Relaxed surfaces of AgCu2O4 (P21/c)

Miller indices refer to the conventional cell with roughly a = 3.4 Å, b = 8.8 Å, c = 5.4 Å, beta = 105.0°. A slab's termination, or an adsorbate's site, needn't be the most stable one. Unless it was free, the lattice is the bulk crystal's, which may come from another functional.

A (101) slab (8 Ag, 16 Cu and 32 O atoms, net moment 5.4 μB), relaxed in r2SCAN with the first 22 atoms held:
56
Lattice="7.0839 0 0 0 8.5358 0 0 0 24.7257" pbc="T T F"
O 5.986 1.714 10.324
Ag 0 0 10.535
O 1.098 6.822 10.745
Cu 2.883 7.33 10.908
O 4.879 3.935 11.223
O 4.503 8.202 11.17
Cu 6.499 3.062 11.485
O 1.201 2.554 11.648
Ag 2.298 4.268 11.858
O 3.396 5.982 12.069
Cu 5.182 5.474 12.232
O 0.094 0.333 12.546
O 6.801 4.601 12.494
Cu 1.714 1.206 12.808
O 3.499 1.714 12.971
Ag 4.597 0 13.182
O 5.695 6.822 13.392
Cu 0.396 7.33 13.555
O 2.016 8.202 13.817
O 2.393 3.935 13.87
Cu 4.012 3.062 14.132
O 5.798 2.554 14.295
O 5.248 0.261 7.153
Ag 3.238 0.861 7.336
O 4.376 5.103 7.339
Cu 6.846 1.15 7.55
O 1.397 1.913 7.565
O 4.11 6.382 7.55
Cu 5.6 7.283 8.129
O 0.06 8.145 8.579
O 0.212 3.922 8.722
Cu 1.837 3.14 8.824
O 3.633 2.568 8.992
Ag 4.718 4.34 9.199
O 5.935 6.006 9.42
Cu 0.585 5.443 9.619
O 2.215 4.636 9.841
O 2.607 0.299 9.93
Cu 4.175 1.196 10.167
Ag 6.928 4.232 14.489
O 0.937 5.999 14.777
Cu 2.754 5.472 14.948
O 4.353 4.551 15.142
O 4.594 0.373 15.215
Cu 6.28 1.134 15.396
O 0.89 1.721 15.715
Ag 2.07 0.03 15.993
O 3.169 6.803 16.216
Cu 4.88 7.45 16.31
O 6.629 8.038 16.306
Cu 7.02 6.131 16.424
O 0.016 4.227 16.527
Cu 1.457 3.097 16.81
Ag 4.333 4.51 17.37
O 5.498 6.206 17.476
O 2.915 3.171 17.752

A (100) slab (6 Ag, 12 Cu and 24 O atoms, net moment 1.7 μB), relaxed in r2SCAN:
42
Lattice="5.3046 0 0 0 8.5358 0 0 0 25.0046" pbc="T T F"
Ag 5.087 0.221 7.25
O 3.899 1.976 7.618
O 1.217 2.309 7.583
Cu 2.432 1.255 8.408
Cu 5.101 3.095 8.402
O 1.091 0.198 9.005
O 0.731 4.587 9.046
O 3.412 8.244 9.033
O 3.739 3.983 9.157
Cu 4.572 5.443 9.742
Cu 1.94 7.32 9.707
O 2.949 5.976 10.473
O 0.297 6.809 10.452
Ag 1.847 4.226 10.709
Ag 4.505 8.526 10.747
O 3.426 1.672 11.12
O 0.776 2.526 11.101
Cu 4.45 3.038 11.835
Cu 1.796 1.185 11.881
O 2.907 3.895 12.405
O 0.249 0.318 12.458
O 5.205 4.585 12.547
O 2.547 8.163 12.599
Cu 3.658 5.453 13.123
Cu 1.004 7.306 13.17
O 2.028 5.94 13.884
O 4.678 6.794 13.904
Ag 0.949 4.258 14.258
Ag 3.607 8.494 14.295
O 2.505 1.708 14.532
O 5.157 2.541 14.552
Cu 0.882 1.175 15.262
Cu 3.513 3.052 15.297
O 1.715 8.251 15.848
O 4.723 0.319 15.958
O 2.042 3.977 15.971
O 4.363 4.466 16
Cu 3.022 5.523 16.597
Cu 0.353 7.363 16.602
O 1.555 6.243 17.387
O 4.237 6.577 17.422
Ag 0.367 4.489 17.755

A (110) slab (8 Ag, 16 Cu and 32 O atoms, net moment 4.9 μB), relaxed in r2SCAN with the first 25 atoms held:
56
Lattice="5.3046 0 0 0.8343 9.2388 0 0 0 27.2701" pbc="T T F"
O 3.414 0.091 11.459
Cu 4.503 4.132 11.53
O 0.762 0.867 11.781
O 3.385 6.875 12.037
Cu 2.62 8.574 11.958
Ag 1.818 2.591 12.099
Cu 1.851 5.846 12.24
O 1.085 7.545 12.16
O 2.874 4.314 12.417
Cu 4.438 1.05 12.667
O 5.527 5.09 12.738
O 2.903 1.634 13.538
Ag 4.47 6.534 13.732
O 5.203 2.195 13.925
O 3.414 7.978 14.725
Cu 3.668 2.779 14.796
O 6.066 8.754 15.046
Cu 1.785 7.222 15.223
O 2.551 5.522 15.303
Ag 0.984 1.238 15.365
O 5.555 6.193 15.426
Cu 1.016 4.494 15.506
O 2.04 2.962 15.683
Cu 4.438 8.936 15.933
O 4.692 3.737 16.004
Ag 6.072 9.102 7.296
O 1.385 4.678 7.428
O 4.128 1.533 8.204
Cu 5.42 5.405 8.4
O 1.523 2.098 8.535
O 4.297 8.207 8.701
Cu 2.621 0.649 8.75
Ag 2.585 3.855 8.754
O 3.67 5.571 8.93
Cu 2.779 7.16 9.018
O 2.04 8.812 9.1
Cu 5.212 2.38 9.418
O 1.161 6.449 9.547
O 3.712 2.999 10.254
Ag 5.348 7.906 10.466
O 0.723 3.515 10.645
O 2.083 0.294 16.8
Ag 3.594 5.166 17.001
O 4.389 0.871 17.143
O 2.518 6.643 17.888
Cu 2.897 1.518 17.978
O 1.585 4.277 18.201
Cu 0.897 5.92 18.391
O 5.311 7.524 18.515
Cu 5.47 3.246 18.629
Ag 0.221 0.025 18.656
O 4.679 4.934 18.686
O 1.246 1.786 18.811
Cu 3.554 7.689 19.041
O 3.929 2.422 19.119
O 2.299 8.496 19.953

A (110) slab (16 Ag, 32 Cu and 64 O atoms, net moment 10.2 μB), relaxed in r2SCAN:
112
Lattice="9.2764 0 0 -0.9542 10.5662 0 0 0 27.4636" pbc="T T F"
Ag 9.133 0.079 7.27
O 4.247 4.378 7.484
O 3.794 9.602 7.494
O 1.381 1.322 8.21
O 0.799 6.501 8.312
Cu 5.371 0.378 8.441
Cu 4.908 5.666 8.469
O 1.214 9.19 8.547
O 1.713 3.95 8.594
O 8.054 1.753 8.74
Cu 0.366 2.749 8.803
Ag 3.559 3.068 8.769
O 7.515 7.016 8.795
Cu -0.145 7.959 8.772
Ag 3.064 8.318 8.788
O 5.385 2.161 8.883
O 7.954 9.323 9.023
Cu 6.904 3.179 9.066
O 4.871 7.411 9.066
Cu 6.379 8.443 9.087
O 8.475 4.017 9.308
Cu 2.318 0.289 9.405
Cu 1.808 5.588 9.465
O 6.037 4.706 9.617
O 5.539 10.008 9.607
O 2.815 1.839 10.24
O 2.286 7.138 10.293
Ag 7.873 0.661 10.491
Ag 7.408 5.931 10.499
O 3.088 4.89 10.64
O 2.588 10.162 10.628
Cu 4.035 1.177 11.492
O -0.063 1.882 11.452
Cu 3.547 6.467 11.503
O -0.554 7.174 11.464
O 0.466 4.609 11.819
O -0.036 9.883 11.789
Cu 8.313 3.436 11.947
O 6.689 2.526 12.024
O 6.203 7.805 12.039
Cu 7.819 8.717 11.973
Ag 2.274 3.716 12.094
Ag 1.777 8.995 12.088
Cu 5.525 3.974 12.218
O 7.175 4.873 12.211
Cu 5.035 9.25 12.231
O 6.677 10.155 12.204
O 4.087 2.819 12.365
O 3.595 8.099 12.387
O 5.092 0.25 12.706
Cu 0.968 0.953 12.669
O 4.62 5.538 12.702
Cu 0.487 6.248 12.688
O 1.423 2.533 13.523
O 0.937 7.832 13.543
Ag 6.433 1.421 13.725
Ag 5.954 6.699 13.738
O 2.174 0.288 13.921
O 1.688 5.587 13.94
Cu 2.624 1.872 14.776
O 7.767 2.582 14.762
Cu 2.143 7.168 14.795
O 7.295 7.871 14.758
O 8.793 0.021 15.076
O 8.3 5.301 15.099
Cu 6.863 4.146 15.246
Cu 6.399 9.437 15.232
O 5.213 3.247 15.253
O 4.756 8.532 15.26
O 6.185 0.315 15.425
Ag 0.837 4.404 15.37
O 5.698 5.595 15.44
Ag 0.38 9.692 15.376
Cu 4.074 4.684 15.516
Cu 3.615 9.97 15.49
O 2.645 3.511 15.645
O 2.193 8.804 15.674
O 3.665 0.947 16
Cu 8.841 1.653 15.961
O 3.175 6.238 16.012
Cu 8.352 6.944 15.972
O 0.024 3.23 16.823
O -0.431 8.524 16.835
Ag 4.98 2.19 16.964
Ag 4.514 7.459 16.972
O 0.825 0.982 17.171
O 0.296 6.281 17.224
O 6.35 3.414 17.846
O 5.895 8.678 17.856
Cu 1.303 2.532 17.999
Cu 0.793 7.831 18.059
O 3.912 4.103 18.156
O 7.517 0.709 18.398
Cu 5.483 4.941 18.398
O 3.48 9.363 18.44
Cu 5.054 10.244 18.377
O 7.002 5.959 18.58
Cu 3.256 0.161 18.692
O 4.872 1.105 18.669
Ag -0.448 5.052 18.695
Cu 2.745 5.371 18.661
O 4.334 6.367 18.723
Ag -0.907 10.368 18.675
O 1.398 4.17 18.87
O 0.943 9.497 18.917
Cu 7.48 2.455 18.995
Cu 7.017 7.742 19.023
O 2.312 1.62 19.151
O 1.73 6.798 19.254
O 8.141 3.742 19.979
O 7.639 9.085 19.97
Ag 3.255 8.041 20.193
